Relaxed structures from a DFT study of Au on Mo's site at the 1/2⟨111⟩ edge dislocation in Mo (Im-3m)

They can include metastable forms and reference structures, such as a clean host or a free molecule. Learned potentials proposed many of the starting structures, and made any amorphous part.

The defect in the dipole's cell (AuMo608), relaxed in PBEsol with the first 427 atoms held:
609
Lattice="39.4671 0 0 0.48 30.9928 -2.5555 0 0 7.6665" pbc="T T T"
Mo 0.737 15.525 -1.279
Mo 3.352 15.666 -1.283
Mo 16.553 15.688 -1.271
Mo 5.978 15.79 -1.285
Mo 13.926 15.808 -1.269
Mo 8.623 15.868 -1.281
Mo 11.278 15.875 -1.274
Mo 29.684 19.533 -1.282
Mo 27.104 19.623 -1.289
Mo 32.266 19.604 -1.273
Mo 24.531 19.795 -1.278
Mo 34.839 19.768 -1.281
Mo 37.435 19.928 -1.289
Mo 21.933 19.953 -1.27
Mo 0.596 20.058 -1.292
Mo 19.305 20.083 -1.265
Mo 3.249 20.169 -1.292
Mo 16.651 20.191 -1.264
Mo 5.921 20.255 -1.288
Mo 8.605 20.305 -1.281
Mo 11.294 20.31 -1.274
Mo 13.979 20.27 -1.267
Mo 27.971 24.166 -1.327
Mo 25.057 24.304 -1.307
Mo 22.265 24.427 -1.293
Mo 37.087 24.398 -1.264
Mo 19.516 24.539 -1.283
Mo 39.84 24.508 -1.276
Mo 3.116 24.606 -1.279
Mo 16.776 24.633 -1.279
Mo 5.853 24.684 -1.278
Mo 8.585 24.732 -1.278
Mo 11.314 24.739 -1.277
Mo 14.043 24.704 -1.277
Mo 28.253 28.445 -1.284
Mo 31.094 28.434 -1.273
Mo 33.944 28.545 -1.273
Mo 25.401 28.574 -1.285
Mo 22.545 28.731 -1.287
Mo 36.798 28.696 -1.271
Mo 39.632 28.833 -1.274
Mo 19.711 28.874 -1.284
Mo 2.982 28.958 -1.275
Mo 16.897 29.002 -1.282
Mo 5.782 29.067 -1.276
Mo 8.563 29.141 -1.276
Mo 14.105 29.103 -1.283
Mo 11.332 29.156 -1.281
Mo 31.349 24.154 -1.236
Mo 34.287 24.279 -1.249
Mo 7.921 9.15 -0.061
Mo 0.536 0.027 -0.001
Mo 17.433 0.123 -0.001
Mo 3.369 0.162 -0.002
Mo 6.193 0.287 -0.003
Mo 14.602 0.259 -0.001
Mo 8.998 0.365 -0.001
Mo 11.792 0.355 -0.001
Mo 37.024 4.211 -0.005
Mo 0.342 4.321 -0.009
Mo 3.151 4.448 -0.015
Mo 6.005 4.602 -0.018
Mo 14.806 4.567 0.015
Mo 11.882 4.737 0
Mo 8.942 4.756 -0.001
Mo 36.887 8.604 0.007
Mo 39.581 8.703 0.005
Mo 2.783 8.817 0
Mo 5.402 8.957 -0.021
Mo 10.372 9.237 0.008
Mo 36.768 13.08 0.011
Mo 39.395 13.207 0.009
Mo 2.541 13.349 0.006
Mo 5.145 13.5 0.004
Mo 7.76 13.626 0.002
Mo 13.021 13.609 -0.001
Mo 10.391 13.67 0
Mo 34.056 17.456 -0.006
Mo 36.662 17.604 -0.008
Mo 39.271 17.75 -0.011
Mo 2.426 17.883 -0.013
Mo 18.353 17.864 0.012
Mo 5.066 17.995 -0.012
Mo 15.719 17.981 0.014
Mo 7.724 18.072 -0.007
Mo 10.396 18.096 0.002
Mo 13.065 18.064 0.01
Mo 28.889 21.777 -0.039
Mo 31.322 21.8 0.047
Mo 26.404 21.953 -0.046
Mo 33.816 21.99 0.031
Mo 23.836 22.123 -0.01
Mo 36.407 22.143 0.001
Mo 21.19 22.253 0.002
Mo 39.064 22.264 -0.007
Mo 2.286 22.367 -0.008
Mo 15.813 22.448 0.007
Mo 18.508 22.36 0.006
Mo 4.986 22.452 -0.007
Mo 7.693 22.509 -0.004
Mo 10.401 22.529 0.001
Mo 13.109 22.507 0.004
Mo 30.154 26.221 -0.002
Mo 27.205 26.314 -0.014
Mo 33.105 26.345 0.016
Mo 24.314 26.489 -0.017
Mo 35.979 26.508 0.014
Mo 21.483 26.634 -0.013
Mo 38.8 26.642 0.008
Mo 2.124 26.756 0.004
Mo 18.688 26.756 -0.007
Mo 4.898 26.854 0.002
Mo 7.657 26.924 0.001
Mo 10.407 26.95 0
Mo 13.156 26.926 -0.003
Mo 15.914 26.857 -0.004
Mo 32.944 30.681 0
Mo 35.763 30.797 -0.001
Mo 38.594 30.931 -0.001
Mo 12.836 9.119 0.058
Mo 4.847 6.682 1.25
Mo 7.726 6.818 1.226
Mo 26.007 24.257 1.242
Mo 36.157 2.006 1.274
Mo 38.969 2.127 1.272
Mo 2.33 2.26 1.269
Mo 5.179 2.408 1.269
Mo 8.033 2.543 1.271
Mo 13.721 2.477 1.281
Mo 10.875 2.571 1.279
Mo 36.044 6.367 1.277
Mo 38.785 6.46 1.275
Mo 2.066 6.567 1.267
Mo 14.068 6.742 1.31
Mo 11.056 6.852 1.3
Mo 35.934 10.801 1.29
Mo 38.594 10.906 1.29
Mo 1.764 11.03 1.288
Mo 4.369 11.178 1.281
Mo 6.945 11.353 1.271
Mo 12.107 11.42 1.286
Mo 9.524 11.462 1.274
Mo 35.846 15.293 1.283
Mo 38.463 15.43 1.279
Mo 1.608 15.573 1.275
Mo 4.225 15.71 1.271
Mo 6.857 15.822 1.271
Mo 14.804 15.772 1.287
Mo 9.509 15.879 1.276
Mo 12.163 15.86 1.284
Mo 30.546 19.54 1.279
Mo 27.963 19.579 1.267
Mo 25.39 19.734 1.272
Mo 33.125 19.651 1.282
Mo 35.701 19.825 1.271
Mo 22.803 19.905 1.283
Mo 20.184 20.042 1.288
Mo 38.308 19.973 1.265
Mo 1.477 20.097 1.264
Mo 4.138 20.201 1.263
Mo 14.872 20.248 1.29
Mo 17.538 20.157 1.291
Mo 6.814 20.276 1.27
Mo 9.502 20.311 1.276
Mo 12.19 20.302 1.284
Mo 29.027 24.149 1.255
Mo 32.351 24.185 1.327
Mo 35.228 24.321 1.302
Mo 23.188 24.387 1.257
Mo 38.007 24.436 1.286
Mo 1.288 24.542 1.279
Mo 20.43 24.503 1.27
Mo 4.029 24.635 1.277
Mo 17.689 24.604 1.276
Mo 6.765 24.704 1.276
Mo 9.495 24.739 1.278
Mo 12.223 24.732 1.278
Mo 14.953 24.684 1.278
Mo 29.2 28.429 1.274
Mo 26.354 28.522 1.272
Mo 32.042 28.46 1.282
Mo 34.896 28.595 1.284
Mo 23.495 28.68 1.269
Mo 37.745 28.743 1.284
Mo 20.653 28.828 1.27
Mo 1.106 28.876 1.282
Mo 3.917 28.997 1.28
Mo 17.833 28.961 1.272
Mo 6.712 29.097 1.28
Mo 12.255 29.145 1.275
Mo 15.033 29.074 1.272
Mo 9.486 29.154 1.278
Mo 37.95 4.246 2.55
Mo 1.275 4.361 2.545
Mo 4.096 4.495 2.539
Mo 6.971 4.659 2.537
Mo 6.254 9.014 2.521
Mo 8.748 9.203 2.507
Mo 34.926 17.504 2.549
Mo 37.531 17.654 2.547
Mo 0.676 17.796 2.544
Mo 3.303 17.923 2.542
Mo 5.95 18.025 2.544
Mo 29.695 21.763 2.547
Mo 27.233 21.879 2.495
Mo 24.703 22.072 2.538
Mo 0.491 22.3 2.548
Mo 3.185 22.398 2.547
Mo 5.887 22.475 2.549
Mo 25.269 26.432 2.539
Mo 22.421 26.589 2.541
Mo 19.617 26.718 2.547
Mo 1.48 0.072 2.554
Mo 4.312 0.206 2.554
Mo 15.544 0.216 2.554
Mo 7.13 0.321 2.553
Mo 12.727 0.331 2.556
Mo 9.93 0.373 2.554
Mo 35.176 4.148 2.552
Mo 12.871 4.684 2.567
Mo 9.923 4.78 2.555
Mo 37.787 8.635 2.562
Mo 1.008 8.739 2.56
Mo 3.665 8.86 2.552
Mo 13.665 9.045 2.599
Mo 11.18 9.222 2.593
Mo 37.646 13.12 2.566
Mo 0.801 13.253 2.564
Mo 3.409 13.399 2.561
Mo 6.015 13.547 2.559
Mo 13.892 13.569 2.553
Mo 8.635 13.652 2.557
Mo 11.269 13.661 2.556
Mo 32.312 17.377 2.552
Mo 19.227 17.82 2.566
Mo 16.6 17.945 2.569
Mo 13.952 18.041 2.567
Mo 8.614 18.086 2.55
Mo 11.287 18.092 2.56
Mo 32.148 21.854 2.614
Mo 34.668 22.046 2.574
Mo 22.076 22.214 2.556
Mo 37.289 22.186 2.553
Mo 19.405 22.326 2.561
Mo 16.712 22.421 2.562
Mo 8.596 22.52 2.553
Mo 11.304 22.526 2.557
Mo 14.012 22.491 2.56
Mo 31.135 26.246 2.554
Mo 28.195 26.261 2.554
Mo 34.071 26.401 2.572
Mo 36.924 26.555 2.568
Mo 39.732 26.682 2.562
Mo 3.05 26.791 2.558
Mo 16.837 26.826 2.55
Mo 5.819 26.882 2.557
Mo 8.574 26.938 2.556
Mo 11.323 26.948 2.554
Mo 14.074 26.907 2.552
Mo 33.881 30.716 2.556
Mo 36.706 30.841 2.555
Mo 39.539 30.976 2.555
Mo 34.292 1.935 3.829
Mo 37.092 2.045 3.829
Mo 0.443 2.17 3.827
Mo 3.277 2.308 3.824
Mo 14.674 2.425 3.839
Mo 6.132 2.458 3.825
Mo 8.98 2.568 3.826
Mo 11.822 2.555 3.837
Mo 36.957 6.397 3.832
Mo 0.233 6.494 3.828
Mo 2.987 6.605 3.816
Mo 5.788 6.724 3.801
Mo 8.73 6.847 3.791
Mo 36.823 10.834 3.845
Mo 39.476 10.945 3.845
Mo 2.636 11.076 3.842
Mo 5.231 11.236 3.833
Mo 7.805 11.399 3.826
Mo 12.967 11.376 3.841
Mo 10.387 11.468 3.835
Mo 34.094 15.213 3.839
Mo 36.719 15.337 3.837
Mo 39.334 15.478 3.833
Mo 2.48 15.62 3.828
Mo 15.679 15.732 3.841
Mo 5.101 15.752 3.825
Mo 7.739 15.848 3.828
Mo 13.045 15.837 3.841
Mo 10.394 15.881 3.835
Mo 28.822 19.548 3.825
Mo 31.406 19.565 3.838
Mo 26.245 19.673 3.825
Mo 33.982 19.707 3.835
Mo 23.668 19.852 3.836
Mo 36.566 19.879 3.825
Mo 21.06 19.999 3.843
Mo 39.184 20.016 3.82
Mo 2.362 20.134 3.819
Mo 18.423 20.121 3.846
Mo 5.028 20.23 3.821
Mo 15.762 20.221 3.846
Mo 7.709 20.293 3.827
Mo 10.398 20.313 3.834
Mo 13.085 20.288 3.841
Mo 30.25 24.149 3.846
Mo 26.979 24.205 3.786
Mo 24.119 24.346 3.808
Mo 21.346 24.466 3.824
Mo 38.925 24.473 3.838
Mo 2.202 24.575 3.833
Mo 18.602 24.572 3.83
Mo 4.942 24.661 3.832
Mo 7.675 24.72 3.832
Mo 10.405 24.741 3.833
Mo 13.133 24.72 3.833
Mo 15.864 24.66 3.832
Mo 30.148 28.426 3.835
Mo 27.305 28.478 3.828
Mo 32.991 28.498 3.837
Mo 24.448 28.627 3.825
Mo 35.848 28.646 3.84
Mo 21.598 28.781 3.825
Mo 38.689 28.789 3.839
Mo 2.045 28.918 3.836
Mo 18.771 28.919 3.827
Mo 4.851 29.034 3.835
Mo 15.964 29.04 3.828
Mo 7.638 29.122 3.835
Mo 13.179 29.128 3.829
Mo 10.409 29.159 3.832
Mo 12.106 6.833 3.881
Mo 33.33 24.232 3.87
Mo 36.161 24.359 3.853
Mo 2.425 0.117 5.11
Mo 5.254 0.248 5.109
Mo 16.488 0.17 5.109
Mo 8.065 0.348 5.109
Mo 13.663 0.298 5.111
Mo 10.86 0.369 5.109
Mo 36.099 4.179 5.106
Mo 38.878 4.283 5.103
Mo 2.211 4.403 5.099
Mo 5.047 4.546 5.093
Mo 13.843 4.626 5.127
Mo 7.948 4.712 5.099
Mo 10.895 4.772 5.108
Mo 38.685 8.668 5.117
Mo 1.898 8.776 5.114
Mo 4.54 8.907 5.101
Mo 7.095 9.082 5.061
Mo 9.574 9.234 5.087
Mo 35.888 13.042 5.121
Mo 38.521 13.163 5.121
Mo 1.672 13.3 5.119
Mo 4.277 13.45 5.115
Mo 14.762 13.523 5.107
Mo 6.886 13.59 5.114
Mo 12.146 13.64 5.111
Mo 9.513 13.667 5.112
Mo 33.185 17.413 5.106
Mo 35.794 17.554 5.105
Mo 38.4 17.703 5.101
Mo 1.55 17.84 5.099
Mo 17.478 17.906 5.124
Mo 4.184 17.96 5.098
Mo 14.837 18.013 5.123
Mo 6.836 18.051 5.101
Mo 9.504 18.094 5.109
Mo 12.177 18.081 5.118
Mo 28.059 21.819 5.053
Mo 30.495 21.768 5.135
Mo 25.558 22.018 5.081
Mo 35.532 22.096 5.119
Mo 22.958 22.17 5.108
Mo 38.174 22.226 5.106
Mo 1.388 22.334 5.103
Mo 20.299 22.291 5.116
Mo 4.085 22.426 5.103
Mo 17.611 22.392 5.118
Mo 6.79 22.494 5.105
Mo 9.499 22.527 5.11
Mo 12.207 22.519 5.113
Mo 14.913 22.471 5.117
Mo 29.181 26.228 5.112
Mo 32.129 26.291 5.121
Mo 26.233 26.372 5.093
Mo 23.365 26.541 5.095
Mo 35.029 26.457 5.126
Mo 37.864 26.6 5.121
Mo 1.196 26.72 5.116
Mo 20.548 26.677 5.101
Mo 3.974 26.824 5.113
Mo 17.761 26.792 5.105
Mo 6.739 26.905 5.112
Mo 9.491 26.947 5.111
Mo 12.239 26.94 5.108
Mo 14.993 26.884 5.107
Mo 32.009 30.654 5.112
Mo 34.821 30.755 5.111
Mo 37.65 30.886 5.111
Mo 12.011 9.179 5.168
Mo 32.975 21.922 5.159
Mo 6.746 6.771 6.35
Mo 35.223 1.969 6.385
Mo 38.03 2.085 6.383
Mo 1.385 2.214 6.382
Mo 4.227 2.357 6.38
Mo 15.628 2.372 6.396
Mo 7.084 2.505 6.384
Mo 12.77 2.521 6.391
Mo 9.927 2.575 6.386
Mo 37.871 6.428 6.387
Mo 1.149 6.53 6.381
Mo 3.913 6.644 6.367
Mo 13.098 6.794 6.433
Mo 9.837 6.851 6.375
Mo 37.71 10.868 6.401
Mo 0.888 10.987 6.401
Mo 3.505 11.125 6.396
Mo 6.089 11.297 6.385
Mo 13.826 11.325 6.396
Mo 8.665 11.438 6.381
Mo 11.248 11.452 6.396
Mo 34.971 15.251 6.394
Mo 37.592 15.383 6.391
Mo 19.165 15.548 -1.275
Mo 23.383 8.579 -0.067
Mo 26.005 4.089 0.007
Mo 28.744 4.061 -0.005
Mo 31.501 4.061 0
Mo 34.255 4.12 -0.003
Mo 23.23 4.159 0.013
Mo 20.459 4.282 0.006
Mo 17.654 4.41 0.012
Mo 28.768 8.474 0.019
Mo 31.476 8.481 0.002
Mo 34.186 8.527 0.007
Mo 20.669 8.674 -0.007
Mo 17.995 8.785 -0.006
Mo 15.366 8.926 0.017
Mo 28.777 12.899 -0.013
Mo 31.459 12.917 0.005
Mo 26.122 12.961 -0.012
Mo 34.121 12.977 0.009
Mo 23.466 13.071 -0.01
Mo 20.844 13.179 -0.013
Mo 18.232 13.321 -0.009
Mo 15.63 13.474 -0.004
Mo 28.803 17.339 -0.002
Mo 31.437 17.35 -0.003
Mo 26.178 17.433 -0.001
Mo 23.573 17.578 0.003
Mo 20.968 17.729 0.007
Mo 30.147 30.626 -0.001
Mo 27.349 30.666 -0.003
Mo 24.532 30.781 0.001
Mo 21.696 30.924 -0.001
Mo 26.09 8.505 0.059
Mo 27.823 1.849 1.278
Mo 30.588 1.847 1.275
Mo 25.04 1.924 1.282
Mo 33.364 1.904 1.274
Mo 22.238 2.033 1.283
Mo 19.422 2.171 1.285
Mo 16.579 2.318 1.284
Mo 25.121 6.306 1.28
Mo 27.856 6.266 1.277
Mo 30.58 6.261 1.278
Mo 33.31 6.298 1.278
Mo 22.382 6.396 1.28
Mo 19.643 6.495 1.282
Mo 16.886 6.612 1.294
Mo 27.885 10.701 1.269
Mo 30.571 10.69 1.278
Mo 33.258 10.726 1.286
Mo 22.53 10.846 1.261
Mo 25.199 10.764 1.261
Mo 19.886 10.957 1.263
Mo 17.268 11.094 1.268
Mo 14.681 11.265 1.281
Mo 27.912 15.145 1.268
Mo 30.564 15.122 1.276
Mo 25.268 15.23 1.267
Mo 33.215 15.181 1.283
Mo 22.644 15.361 1.271
Mo 20.034 15.5 1.277
Mo 17.424 15.643 1.284
Mo 26.925 4.058 2.55
Mo 21.566 8.64 2.526
Mo 24.233 8.557 2.487
Mo 18.884 8.746 2.549
Mo 24.349 13.023 2.536
Mo 27.012 12.952 2.535
Mo 21.723 13.127 2.546
Mo 19.101 13.273 2.543
Mo 18.378 0.075 2.554
Mo 24.157 4.141 2.557
Mo 29.667 4.05 2.555
Mo 32.418 4.077 2.553
Mo 21.397 4.253 2.568
Mo 18.59 4.363 2.564
Mo 15.762 4.51 2.57
Mo 26.942 8.494 2.608
Mo 29.672 8.472 2.552
Mo 32.381 8.493 2.561
Mo 35.089 8.55 2.56
Mo 16.235 8.875 2.56
Mo 29.676 12.904 2.553
Mo 32.348 12.931 2.562
Mo 35.006 13.008 2.566
Mo 16.498 13.422 2.55
Mo 29.683 17.333 2.554
Mo 27.052 17.391 2.554
Mo 24.442 17.527 2.558
Mo 21.838 17.678 2.561
Mo 28.283 30.644 2.554
Mo 31.076 30.636 2.556
Mo 25.473 30.738 2.554
Mo 22.642 30.875 2.555
Mo 28.744 1.842 3.834
Mo 25.969 1.897 3.837
Mo 31.512 1.859 3.829
Mo 23.176 1.995 3.838
Mo 20.361 2.124 3.839
Mo 17.53 2.268 3.84
Mo 26.055 6.236 3.801
Mo 28.767 6.257 3.832
Mo 31.488 6.27 3.834
Mo 34.222 6.317 3.833
Mo 20.554 6.457 3.831
Mo 17.808 6.572 3.844
Mo 28.783 10.694 3.828
Mo 31.466 10.696 3.837
Mo 34.153 10.748 3.842
Mo 23.436 10.787 3.829
Mo 26.11 10.787 3.786
Mo 20.763 10.923 3.814
Mo 18.136 11.045 3.822
Mo 15.539 11.204 3.83
Mo 28.794 15.126 3.827
Mo 31.449 15.135 3.833
Mo 26.145 15.192 3.823
Mo 23.517 15.314 3.823
Mo 20.903 15.453 3.83
Mo 18.295 15.595 3.837
Mo 23.325 6.395 3.851
Mo 15.016 6.693 3.859
Mo 19.325 0.027 5.109
Mo 25.082 4.105 5.114
Mo 27.84 4.055 5.117
Mo 30.584 4.053 5.11
Mo 33.336 4.097 5.108
Mo 22.31 4.205 5.112
Mo 19.526 4.322 5.118
Mo 16.71 4.458 5.125
Au 25.166 8.526 5.108
Mo 27.942 8.477 5.12
Mo 30.591 8.474 5.116
Mo 33.288 8.508 5.115
Mo 22.389 8.611 5.087
Mo 35.986 8.576 5.118
Mo 19.758 8.708 5.099
Mo 17.108 8.829 5.111
Mo 14.514 8.981 5.137
Mo 27.896 12.923 5.105
Mo 30.568 12.907 5.112
Mo 25.233 12.998 5.095
Mo 33.236 12.951 5.119
Mo 22.59 13.102 5.092
Mo 19.971 13.226 5.099
Mo 17.364 13.371 5.104
Mo 30.558 17.334 5.109
Mo 27.926 17.36 5.109
Mo 25.309 17.476 5.112
Mo 22.706 17.629 5.115
Mo 20.099 17.774 5.119
Mo 29.214 30.631 5.111
Mo 26.41 30.699 5.109
Mo 23.585 30.827 5.111
Mo 20.748 30.97 5.11
Mo 29.668 1.84 6.388
Mo 26.897 1.869 6.391
Mo 32.436 1.88 6.385
Mo 24.111 1.96 6.392
Mo 21.303 2.08 6.393
Mo 18.476 2.218 6.396
Mo 24.189 6.282 6.426
Mo 26.922 6.303 6.374
Mo 29.675 6.253 6.393
Mo 32.4 6.281 6.389
Mo 35.134 6.34 6.389
Mo 21.466 6.425 6.39
Mo 18.729 6.534 6.394
Mo 15.954 6.652 6.411
Mo 26.962 10.682 6.362
Mo 29.676 10.693 6.39
Mo 32.364 10.709 6.394
Mo 24.287 10.836 6.4
Mo 35.045 10.774 6.401
Mo 21.643 10.884 6.373
Mo 19.012 10.999 6.374
Mo 16.401 11.147 6.383
Mo 29.68 15.12 6.384
Mo 27.028 15.165 6.379
Mo 32.333 15.154 6.392
Mo 24.393 15.268 6.378
Mo 21.775 15.405 6.383

The defect in the perfect supercell (AuMo215), relaxed in PBEsol with the first 40 atoms held:
216
Lattice="21.6841 0 0 10.8421 19.9182 3.8332 0 0 7.6665" pbc="T T T"
Mo 13.553 0 0
Mo 14.456 0 2.556
Mo 14.456 8.853 2.556
Mo 9.035 13.279 2.556
Mo 11.746 13.279 2.556
Mo 14.456 13.279 2.556
Mo 17.167 13.279 2.556
Mo 13.553 2.213 3.833
Mo 13.553 6.639 3.833
Mo 13.553 11.066 3.833
Mo 21.684 15.492 3.833
Mo 24.395 15.492 3.833
Mo 27.105 15.492 3.833
Mo 12.649 0 5.111
Mo 12.649 8.853 5.111
Mo 9.939 13.279 5.111
Mo 12.649 13.279 5.111
Mo 15.36 13.279 5.111
Mo 18.07 13.279 5.111
Mo 23.491 17.705 5.111
Mo 26.202 17.705 5.111
Mo 11.746 11.066 6.389
Mo 14.456 11.066 6.389
Mo 19.877 15.492 6.389
Mo 22.588 15.492 6.389
Mo 25.298 15.492 6.389
Mo 28.009 15.492 6.389
Mo 13.553 8.853 7.667
Mo 10.842 13.279 7.667
Mo 13.553 13.279 7.667
Mo 16.263 13.279 7.667
Mo 24.395 17.705 7.667
Mo 12.649 11.066 8.944
Mo 15.36 11.066 8.944
Mo 20.781 15.492 8.944
Mo 23.491 15.492 8.944
Mo 26.202 15.492 8.944
Mo 28.912 15.492 8.944
Mo 22.588 17.705 10.222
Mo 25.298 17.705 10.222
Mo 8.133 -0.001 0
Mo 10.843 -0.001 0.001
Mo 16.263 0 0
Mo 18.974 -0.001 0
Mo 1.785 2.149 1.317
Mo 4.493 2.243 1.263
Mo 7.232 2.206 1.285
Mo 9.94 2.213 1.279
Mo 12.651 2.212 1.279
Mo 15.357 2.212 1.278
Mo 18.072 2.213 1.276
Mo 20.774 2.209 1.278
Mo 7.234 6.645 1.284
Mo 9.94 6.64 1.279
Mo 12.651 6.641 1.279
Mo 15.357 6.64 1.278
Mo 23.469 6.697 1.312
Mo 22.609 4.425 2.497
Mo 6.317 0.01 2.551
Mo 11.745 0 2.554
Mo 17.166 -0.001 2.556
Mo 19.878 0.001 2.556
Mo 3.641 4.426 2.624
Mo 6.322 4.428 2.575
Mo 9.034 4.426 2.557
Mo 11.747 4.426 2.558
Mo 14.455 4.426 2.556
Mo 17.166 4.426 2.552
Mo 19.877 4.428 2.558
Mo 6.317 8.844 2.55
Mo 9.037 8.855 2.559
Mo 11.746 8.853 2.555
Mo 17.166 8.853 2.556
Mo 19.877 8.854 2.553
Mo 22.58 8.869 2.562
Mo 25.301 8.855 2.559
Mo 22.586 13.28 2.556
Mo 28.009 13.278 2.557
Mo 2.71 2.202 3.834
Mo 5.426 2.21 3.835
Mo 8.132 2.214 3.834
Mo 10.844 2.213 3.835
Mo 16.262 2.213 3.833
Mo 18.974 2.213 3.833
Mo 21.68 2.211 3.838
Mo 5.425 6.642 3.832
Mo 8.133 6.64 3.835
Mo 10.843 6.64 3.834
Mo 16.262 6.64 3.832
Mo 18.973 6.639 3.833
Mo 21.68 6.643 3.832
Mo 24.396 6.651 3.834
Mo 8.133 11.066 3.832
Mo 10.843 11.066 3.833
Mo 16.262 11.066 3.833
Mo 18.974 11.067 3.834
Mo 21.68 11.072 3.836
Mo 24.395 11.068 3.833
Mo 27.108 11.07 3.831
Mo 10.842 15.492 3.834
Mo 13.554 15.491 3.834
Mo 16.263 15.491 3.835
Mo 18.974 15.492 3.835
Mo 29.816 15.492 3.833
Mo 13.553 19.909 3.836
Mo 16.267 19.914 3.84
Mo 23.465 4.427 5.045
Mo 7.228 -0.001 5.114
Mo 9.94 0 5.111
Mo 15.36 0 5.112
Mo 20.788 0.009 5.118
Mo 7.229 4.425 5.11
Mo 9.94 4.426 5.115
Mo 12.65 4.426 5.111
Mo 15.359 4.427 5.109
Mo 18.072 4.427 5.11
Mo 20.784 4.425 5.094
Mo 20.788 8.844 5.116
Mo 7.228 8.852 5.112
Mo 9.94 8.854 5.112
Mo 15.36 8.852 5.112
Mo 18.068 8.856 5.107
Mo 23.485 8.857 5.107
Mo 26.21 8.869 5.104
Mo 7.229 13.28 5.111
Mo 20.781 13.278 5.111
Mo 23.493 13.282 5.111
Mo 26.203 13.281 5.11
Mo 9.938 17.703 5.113
Mo 12.65 17.706 5.113
Mo 15.361 17.703 5.11
Mo 18.074 17.704 5.111
Mo 20.781 17.704 5.111
Mo 28.911 17.704 5.113
Mo 4.496 4.428 5.172
Mo 3.637 2.154 6.355
Mo 6.333 2.209 6.391
Mo 9.035 2.213 6.391
Mo 11.748 2.212 6.389
Mo 14.455 2.212 6.388
Mo 17.166 2.213 6.389
Mo 19.872 2.209 6.384
Mo 22.611 2.241 6.409
Mo 6.332 6.644 6.391
Mo 9.034 6.639 6.391
Mo 11.749 6.641 6.389
Mo 14.455 6.641 6.388
Mo 17.166 6.64 6.388
Mo 19.873 6.648 6.382
Mo 22.612 6.611 6.405
Mo 25.319 6.703 6.353
Mo 6.326 11.068 6.388
Mo 9.036 11.067 6.387
Mo 17.167 11.067 6.389
Mo 19.874 11.067 6.39
Mo 22.586 11.068 6.391
Mo 25.297 11.065 6.388
Mo 9.034 15.491 6.389
Mo 11.745 15.49 6.39
Mo 14.454 15.488 6.389
Mo 17.166 15.493 6.389
Mo 11.738 19.902 6.398
Mo 14.463 19.915 6.395
Mo 19.879 19.915 6.393
Au 2.712 4.422 7.668
Mo 5.497 4.426 7.68
Mo 8.149 4.426 7.673
Mo 10.847 4.427 7.668
Mo 13.553 4.426 7.667
Mo 16.258 4.426 7.666
Mo 18.957 4.427 7.661
Mo 21.609 4.428 7.655
Mo 5.425 8.857 7.672
Mo 8.132 8.854 7.668
Mo 10.843 8.853 7.667
Mo 16.262 8.853 7.666
Mo 18.973 8.854 7.667
Mo 21.681 8.857 7.661
Mo 24.395 8.862 7.666
Mo 8.131 13.279 7.668
Mo 18.974 13.279 7.665
Mo 21.684 13.28 7.665
Mo 24.394 13.28 7.667
Mo 27.105 13.279 7.666
Mo 10.84 17.701 7.67
Mo 13.553 17.703 7.668
Mo 16.267 17.7 7.664
Mo 18.974 17.704 7.666
Mo 21.686 17.705 7.666
Mo 27.105 17.705 7.666
Mo 29.815 17.705 7.669
Mo 4.495 6.612 8.927
Mo 18.071 6.64 8.942
Mo 20.773 6.644 8.944
Mo 7.231 11.067 8.944
Mo 9.939 11.066 8.944
Mo 18.069 11.066 8.946
Mo 20.779 11.068 8.945
Mo 23.491 11.066 8.944
Mo 26.203 11.069 8.943
Mo 9.939 15.492 8.944
Mo 12.65 15.49 8.946
Mo 15.361 15.491 8.944
Mo 18.071 15.49 8.946
Mo 12.646 19.916 8.943
Mo 15.368 19.901 8.938
Mo 28.911 19.916 8.942
Mo 19.876 13.281 10.221
Mo 25.297 13.281 10.221
Mo 11.745 17.702 10.225
Mo 14.456 17.706 10.223
Mo 17.169 17.703 10.222
Mo 19.879 17.705 10.22
Mo 28.009 17.706 10.223
Mo 30.717 17.704 10.223
Mo 10.838 19.914 11.496
